Relaxed structures: P63/mmc Co(10-11) on I-43d Th3P4(110)

5 cells of Co(10-11) on 1 of Th3P4(110), with [1-543] along [1-1-1]; the film is strained by −0.8% and −4.7% in the plane and +3.0% along its normal. The learned potential PET-MAD placed the film on the substrate, for up to three pairs of terminations. DFT then relaxed up to 6 Å on each side of the interface, with the rest of the substrate held and the rest of the film rigid, and the same atoms of each slab alone.

The interface (Co70P32Th24), relaxed in r2SCAN+rVV10:
126
Lattice="7.4907 0 0 -2.4969 7.0623 0 0 0 50.4" pbc="T T F"
P 0.758 3.299 6.626
P 4.125 0.648 7.496
Th -0.396 5.726 7.476
Th 6.731 1.592 8.189
P 4.274 5.621 8.428
Th 2.901 3.058 8.624
P 1.594 0.662 9.624
P 0.381 4.24 9.682
Th 1.909 6.637 10.367
P 5.282 2.335 10.52
Th 5.569 5.275 11.064
P 2.857 4.051 11.643
Th 0.604 2.215 11.878
P 2.571 0 12.613
P 6.316 0 12.613
Th 4.37 2.207 13.377
P -0.857 4.085 13.572
Th 1.873 5.297 14.142
P 1.64 2.319 14.711
Th -1.873 6.621 14.906
P 5.385 0.658 15.671
P 4.137 4.189 15.671
Th -0.624 3.09 16.435
P 0.392 5.851 16.63
Th 3.121 1.766 17.2
P 0.392 0.554 17.77
Th 3.121 5.738 17.964
P 1.322 3.531 18.729
P 5.067 3.531 18.729
Th -0.624 5.738 19.493
P 4.137 0.554 19.688
Th -0.624 1.766 20.258
P 4.137 5.851 20.828
Th 3.121 3.09 21.022
P 1.64 0.658 21.787
P 0.392 4.189 21.787
Th 1.873 6.621 22.551
P 5.385 2.319 22.746
Th -1.873 5.297 23.316
P 2.888 4.085 23.886
Th 0.624 2.207 24.08
P 2.571 0 24.845
P 6.316 0 24.845
Th 4.371 2.223 25.574
P -0.85 4.084 25.829
Th 1.847 5.253 26.383
P 1.573 2.323 26.962
Th -1.83 6.628 27.112
P 5.399 0.737 27.817
P 4.156 4.196 27.782
Th -0.718 3.107 28.868
P 0.324 5.761 29.115
Th 3.121 1.8 29.376
Th 3.164 5.886 29.918
P 0.553 0.801 30.235
P 4.801 3.698 30.895
Co -1.18 5.907 31.164
Co 0.878 4.762 31.374
Co 2.801 3.32 31.891
Co 6.785 0.453 32.025
Co 4.775 1.71 31.99
Co 0.69 2.416 32.018
Co 2.523 0.726 32.096
Co 2.142 6.485 32.42
Co -1.154 3.829 32.471
Co 4.342 5.233 32.508
Co 0.176 5.861 33.599
Co 0.804 0.281 33.799
Co 2.271 4.603 33.827
Co 6.302 1.79 33.898
Co 4.303 3.169 33.89
Co 2.079 2.214 34.103
Co 4.057 0.803 34.23
Co 3.619 6.509 34.342
Co 0.169 3.622 34.359
Co 5.627 5.052 34.428
Co 2.295 0.342 35.739
Co 0.327 1.75 35.82
Co 3.774 4.608 35.834
Co 1.766 6.008 35.775
Co 5.797 3.174 35.867
Co 3.602 2.236 36.146
Co 5.605 0.847 36.199
Co 1.655 3.648 36.202
Co -0.335 5.087 36.234
Co 5.129 6.504 36.238
Co 3.828 0.411 37.78
Co 1.831 1.823 37.78
Co -0.167 3.236 37.78
Co 5.326 4.648 37.78
Co 3.329 6.061 37.78
Co 7.166 0.895 38.103
Co 5.169 2.307 38.103
Co 3.171 3.72 38.103
Co 1.174 5.132 38.103
Co -0.824 6.544 38.103
Co 5.38 0.487 39.721
Co 3.383 1.9 39.721
Co 1.385 3.312 39.721
Co -0.612 4.725 39.721
Co 4.881 6.137 39.721
Co 1.228 0.971 40.044
Co -0.77 2.383 40.044
Co 4.724 3.796 40.044
Co 2.726 5.208 40.044
Co 0.729 6.621 40.044
Co 6.933 0.564 41.662
Co 4.935 1.976 41.662
Co 2.937 3.389 41.662
Co 0.94 4.801 41.662
Co -1.058 6.214 41.662
Co 2.78 1.047 41.985
Co 0.783 2.46 41.985
Co -1.215 3.872 41.985
Co 4.278 5.285 41.985
Co 2.281 6.697 41.985
Co 0.994 0.64 43.603
Co 6.487 2.053 43.603
Co 4.49 3.465 43.603
Co 2.492 4.878 43.603
Co 0.495 6.29 43.603
Co 4.332 1.124 43.927
Co 2.335 2.536 43.927
Co 0.337 3.949 43.927
Co -1.66 5.361 43.927
Co 3.833 6.774 43.927

The strained slab of P63/mmc Co(10-11) alone (Co70), relaxed in r2SCAN+rVV10:
70
Lattice="7.4907 0 0 -2.4969 7.0623 0 0 0 25.6" pbc="T T F"
Co 6.677 0.442 6.838
Co 4.679 1.855 6.838
Co 2.682 3.267 6.838
Co 0.684 4.68 6.838
Co -1.313 6.092 6.838
Co 2.499 0.89 7.181
Co 0.501 2.302 7.181
Co 5.995 3.715 7.181
Co 3.997 5.127 7.181
Co 1.999 6.54 7.181
Co 0.719 0.491 8.771
Co 6.212 1.903 8.771
Co 4.214 3.316 8.771
Co 2.217 4.728 8.771
Co 0.219 6.141 8.771
Co 4.054 0.97 9.094
Co 2.056 2.383 9.094
Co 0.059 3.795 9.094
Co 5.552 5.208 9.094
Co 3.554 6.62 9.094
Co 2.268 0.563 10.707
Co 0.271 1.976 10.707
Co 5.764 3.388 10.707
Co 3.766 4.801 10.707
Co 1.769 6.213 10.707
Co 5.601 1.04 11.028
Co 3.603 2.452 11.028
Co 1.606 3.864 11.028
Co -0.392 5.277 11.028
Co 5.102 6.689 11.028
Co 3.813 0.63 12.638
Co 1.816 2.043 12.638
Co -0.182 3.455 12.638
Co 5.312 4.867 12.638
Co 3.314 6.28 12.638
Co -0.339 1.114 12.962
Co 5.154 2.526 12.962
Co 3.157 3.939 12.962
Co 1.159 5.351 12.962
Co -0.838 6.763 12.962
Co 5.366 0.707 14.579
Co 3.368 2.119 14.579
Co 1.371 3.531 14.579
Co -0.627 4.944 14.579
Co 4.866 6.356 14.579
Co 1.213 1.19 14.903
Co -0.784 2.603 14.903
Co 4.709 4.015 14.903
Co 2.711 5.427 14.903
Co 0.714 6.84 14.903
Co 6.918 0.783 16.52
Co 4.92 2.195 16.52
Co 2.923 3.608 16.52
Co 0.925 5.02 16.52
Co -1.072 6.433 16.52
Co 2.765 1.266 16.844
Co 0.768 2.679 16.844
Co -1.23 4.091 16.844
Co 4.263 5.504 16.844
Co 2.266 6.916 16.844
Co 0.979 0.859 18.462
Co 6.472 2.272 18.462
Co 4.475 3.684 18.462
Co 2.477 5.097 18.462
Co 0.48 6.509 18.462
Co 4.317 1.343 18.785
Co 2.32 2.755 18.785
Co 0.322 4.168 18.785
Co -1.675 5.58 18.785
Co 3.818 6.993 18.785
